Relaxed surfaces of Ga2O3 (R-3c)

Miller indices refer to the conventional cell with roughly a = 5.0 Å, c = 13.4 Å. A slab's termination, or an adsorbate's site, needn't be the most stable one. Unless it was free, the lattice is the bulk crystal's, which may come from another functional.

A (0001) slab with H2O added as an adsorbate (24 Ga, 2 H and 37 O atoms), relaxed in r2SCAN with the first 18 atoms held:
63
Lattice="0 8.6336 0 -7.4769 4.3168 0 0 0 22.3077" pbc="T T F"
Ga -2.496 4.316 6.447
Ga -4.987 8.634 6.447
Ga -0.004 8.634 6.447
O -0.944 1.5 6.529
O -3.323 2.752 6.53
O -5.711 4.382 6.53
O -0.727 4.382 6.53
O -3.436 5.816 6.53
O -5.815 7.069 6.53
O -0.831 7.069 6.53
O -3.218 8.699 6.53
O -5.929 10.133 6.529
Ga -0.003 2.878 7.4
Ga -2.495 7.194 7.399
Ga -4.988 11.511 7.4
Ga -4.987 5.756 7.78
Ga -0.003 5.756 7.78
Ga -2.495 10.073 7.78
O -1.545 2.889 8.766
O -4.205 4.217 8.763
O -6.712 5.854 8.767
O -1.726 5.857 8.764
O -4.038 7.201 8.769
O -6.69 8.537 8.769
O -1.714 8.538 8.764
O -4.223 10.175 8.763
O -6.526 11.521 8.765
Ga -2.496 4.323 9.661
Ga -4.979 8.636 9.668
Ga -0.005 8.63 9.661
Ga -4.988 2.881 10.139
Ga 0.001 2.879 10.136
Ga -2.497 7.195 10.171
O -0.767 1.349 11.046
O -0.947 4.304 11.04
O -3.265 5.646 11.035
O -0.77 7.3 11.03
O -3.462 8.635 11.03
O -3.284 2.973 11.052
O -5.931 4.303 11.061
O -5.776 7.293 11.064
O -5.754 9.99 11.067
Ga -4.975 5.761 12.046
Ga -0.013 5.763 12.028
Ga -2.499 10.068 12.03
Ga -2.496 4.326 12.402
Ga -4.974 8.629 12.418
Ga -0.016 8.633 12.399
O -1.771 2.824 13.281
O -4.158 4.441 13.286
O -6.539 5.69 13.286
O -1.552 5.699 13.257
O -4.254 7.136 13.298
Ga -7.475 7.197 13.291
O -6.649 8.766 13.283
O -1.682 8.761 13.25
O -4.043 10.016 13.295
O -6.775 11.462 13.325
Ga -4.997 11.512 13.302
Ga -2.497 7.195 13.601
H -1.067 6.53 15.369
O -1.788 7.162 15.534
H -1.361 8.026 15.622

A (0001) slab with H2O added as an adsorbate (24 Ga, 2 H and 37 O atoms), relaxed in r2SCAN with the first 18 atoms held:
63
Lattice="0 8.6336 0 -7.4769 4.3168 0 0 0 22.3077" pbc="T T F"
Ga -2.496 4.316 6.447
Ga -4.987 8.634 6.447
Ga -0.004 8.634 6.447
O -0.944 1.5 6.529
O -3.323 2.752 6.53
O -5.711 4.382 6.53
O -0.727 4.382 6.53
O -3.436 5.816 6.53
O -5.815 7.069 6.53
O -0.831 7.069 6.53
O -3.218 8.699 6.53
O -5.929 10.133 6.529
Ga -0.003 2.878 7.4
Ga -2.495 7.194 7.399
Ga -4.988 11.511 7.4
Ga -4.987 5.756 7.78
Ga -0.003 5.756 7.78
Ga -2.495 10.073 7.78
O -1.542 2.891 8.771
O -4.203 4.222 8.765
O -6.715 5.854 8.765
O -1.727 5.858 8.764
O -4.038 7.192 8.774
O -6.696 8.535 8.773
O -1.714 8.539 8.767
O -4.222 10.181 8.751
O -6.527 11.521 8.763
Ga -2.495 4.328 9.648
Ga -4.977 8.639 9.655
Ga -0.003 8.632 9.667
Ga -4.982 2.893 10.14
Ga -0.006 2.867 10.139
Ga -2.513 7.199 10.194
O -3.277 2.964 11.044
O -0.964 4.323 11.049
O -0.778 7.282 11.021
O -3.483 8.64 11.007
O -5.742 9.976 11.028
O -0.778 1.344 11.057
O -5.942 4.298 11.054
O -3.25 5.632 11.064
O -5.794 7.282 11.066
Ga -7.448 10.08 11.916
Ga -2.518 10.044 12.04
Ga -4.985 5.755 12.065
Ga -2.532 4.303 12.377
Ga -4.991 8.61 12.415
Ga -0.059 8.601 12.425
O -1.728 8.735 13.227
O -6.714 8.764 13.245
O -1.78 2.846 13.286
Ga -0.003 2.837 13.296
O -4.17 4.421 13.29
O -6.552 5.651 13.292
O -1.622 5.763 13.339
O -4.265 7.13 13.261
O -4.074 10.006 13.291
O -6.793 11.409 13.274
Ga -5.021 11.503 13.37
Ga -2.623 7.344 14.001
H -1.136 5.474 14.127
O -2.399 7.092 15.755
H -1.879 7.798 16.146

A (0001) slab with H2O added as an adsorbate (24 Ga, 2 H and 37 O atoms), relaxed in r2SCAN with the first 18 atoms held:
63
Lattice="0 8.6336 0 -7.4769 4.3168 0 0 0 22.3077" pbc="T T F"
Ga -2.496 4.316 6.447
Ga -4.987 8.634 6.447
Ga -0.004 8.634 6.447
O -0.944 1.5 6.529
O -3.323 2.752 6.53
O -5.711 4.382 6.53
O -0.727 4.382 6.53
O -3.436 5.816 6.53
O -5.815 7.069 6.53
O -0.831 7.069 6.53
O -3.218 8.699 6.53
O -5.929 10.133 6.529
Ga -0.003 2.878 7.4
Ga -2.495 7.194 7.399
Ga -4.988 11.511 7.4
Ga -4.987 5.756 7.78
Ga -0.003 5.756 7.78
Ga -2.495 10.073 7.78
O -1.547 2.889 8.77
O -4.209 4.216 8.764
O -6.716 5.85 8.766
O -1.727 5.854 8.765
O -4.043 7.191 8.771
O -6.702 8.529 8.773
O -1.719 8.532 8.768
O -4.223 10.176 8.752
O -6.533 11.52 8.762
Ga -2.498 4.326 9.648
Ga -4.979 8.636 9.656
Ga -0.005 8.631 9.667
Ga -4.983 2.891 10.138
Ga -0.007 2.866 10.139
Ga -2.513 7.198 10.193
O -3.275 2.967 11.043
O -0.777 7.286 11.024
O -3.479 8.639 11.01
O -5.743 9.976 11.025
O -0.779 1.343 11.053
O -5.937 4.297 11.058
O -0.96 4.322 11.054
O -3.25 5.632 11.06
O -5.791 7.287 11.063
Ga -7.447 10.079 11.917
Ga -2.519 10.042 12.04
Ga -4.986 5.752 12.064
Ga -2.531 4.301 12.376
Ga -4.993 8.609 12.414
Ga -0.061 8.598 12.425
O -1.727 8.735 13.233
O -6.713 8.763 13.25
O -1.782 2.837 13.281
Ga -0.005 2.838 13.298
O -4.167 4.423 13.293
O -6.558 5.649 13.29
O -1.627 5.761 13.341
O -4.264 7.127 13.255
O -4.08 10.003 13.29
O -6.792 11.403 13.269
Ga -5.02 11.505 13.366
Ga -2.623 7.343 13.999
H -1.146 5.476 14.133
O -2.398 7.047 15.745
H -1.994 7.792 16.195

A (0001) slab with NH3 added as an adsorbate (24 Ga, 3 H, 1 N and 36 O atoms), relaxed in r2SCAN with the first 18 atoms held:
64
Lattice="0 8.6336 0 -7.4769 4.3168 0 0 0 22.3077" pbc="T T F"
Ga -2.496 4.316 6.447
Ga -4.987 8.634 6.447
Ga -0.004 8.634 6.447
O -0.944 1.5 6.529
O -3.323 2.752 6.53
O -5.711 4.382 6.53
O -0.727 4.382 6.53
O -3.436 5.816 6.53
O -5.815 7.069 6.53
O -0.831 7.069 6.53
O -3.218 8.699 6.53
O -5.929 10.133 6.529
Ga -0.003 2.878 7.4
Ga -2.495 7.194 7.399
Ga -4.988 11.511 7.4
Ga -4.987 5.756 7.78
Ga -0.003 5.756 7.78
Ga -2.495 10.073 7.78
O -1.552 2.889 8.768
O -4.208 4.21 8.764
O -6.715 5.849 8.767
O -1.725 5.854 8.765
O -4.042 7.199 8.765
O -6.697 8.531 8.768
O -1.719 8.533 8.765
O -4.224 10.171 8.763
O -6.53 11.521 8.764
Ga -2.498 4.324 9.665
Ga -4.981 8.633 9.665
Ga -0.008 8.629 9.665
Ga -0.004 2.878 10.133
Ga -4.988 11.512 10.135
Ga -2.496 7.195 10.174
O -0.944 4.302 11.05
O -3.265 5.641 11.028
O -0.766 7.306 11.028
O -3.457 8.638 11.028
O -0.767 1.352 11.051
O -3.289 2.974 11.067
O -5.921 4.302 11.066
O -5.777 7.297 11.05
O -5.755 9.992 11.067
Ga -4.975 5.762 12.04
Ga -0.016 5.765 12.04
Ga -2.498 10.059 12.04
Ga -2.495 4.331 12.408
Ga -4.976 8.626 12.408
Ga -0.016 8.628 12.409
O -1.776 2.818 13.286
Ga -0.004 2.879 13.27
O -4.153 4.446 13.308
O -6.542 5.69 13.287
O -1.556 5.704 13.262
O -4.256 7.126 13.262
O -6.646 8.761 13.287
O -1.676 8.754 13.262
O -4.049 10.005 13.309
O -6.763 11.452 13.308
Ga -4.988 11.512 13.262
Ga -2.496 7.195 13.632
N -2.495 7.195 15.674
H -3.194 6.543 16.011
H -1.581 6.916 16.011
H -2.711 8.127 16.01

A (0001) slab (24 Ga and 36 O atoms), relaxed in r2SCAN with the first 18 atoms held:
60
Lattice="0 8.6336 0 -7.4769 4.3168 0 0 0 22.3077" pbc="T T F"
Ga -2.496 4.316 6.447
Ga -4.987 8.634 6.447
Ga -0.004 8.634 6.447
O -0.944 1.5 6.529
O -3.323 2.752 6.53
O -5.711 4.382 6.53
O -0.727 4.382 6.53
O -3.436 5.816 6.53
O -5.815 7.069 6.53
O -0.831 7.069 6.53
O -3.218 8.699 6.53
O -5.929 10.133 6.529
Ga -0.003 2.878 7.4
Ga -2.495 7.194 7.399
Ga -4.988 11.511 7.4
Ga -4.987 5.756 7.78
Ga -0.003 5.756 7.78
Ga -2.495 10.073 7.78
O -1.549 2.886 8.765
O -4.208 4.213 8.766
O -6.714 5.852 8.765
O -1.729 5.853 8.765
O -4.042 7.203 8.765
O -6.7 8.53 8.765
O -1.716 8.531 8.765
O -4.221 10.169 8.765
O -6.534 11.519 8.766
Ga -2.495 4.318 9.667
Ga -4.987 8.634 9.667
Ga -0.004 8.634 9.667
Ga -0.004 2.878 10.146
Ga -2.496 7.195 10.146
Ga -4.988 11.512 10.146
O -0.77 1.343 11.047
O -3.275 2.982 11.047
O -5.935 4.31 11.046
O -0.95 4.31 11.047
O -3.262 5.66 11.046
O -5.768 7.299 11.047
O -0.783 7.299 11.046
O -3.442 8.627 11.045
O -5.755 9.977 11.047
Ga -4.989 5.756 12.033
Ga -0.004 5.756 12.033
Ga -2.496 10.074 12.033
Ga -0.003 0.001 12.413
Ga -2.496 4.317 12.413
Ga -4.989 8.634 12.413
O -1.772 2.813 13.282
O -4.161 4.443 13.281
O -6.54 5.696 13.283
O -1.555 5.696 13.282
O -4.264 7.13 13.281
O -6.653 8.76 13.283
O -1.669 8.759 13.282
O -4.048 10.013 13.282
O -6.757 11.447 13.281
Ga -0.004 2.879 13.369
Ga -2.496 7.195 13.368
Ga -4.988 11.512 13.368
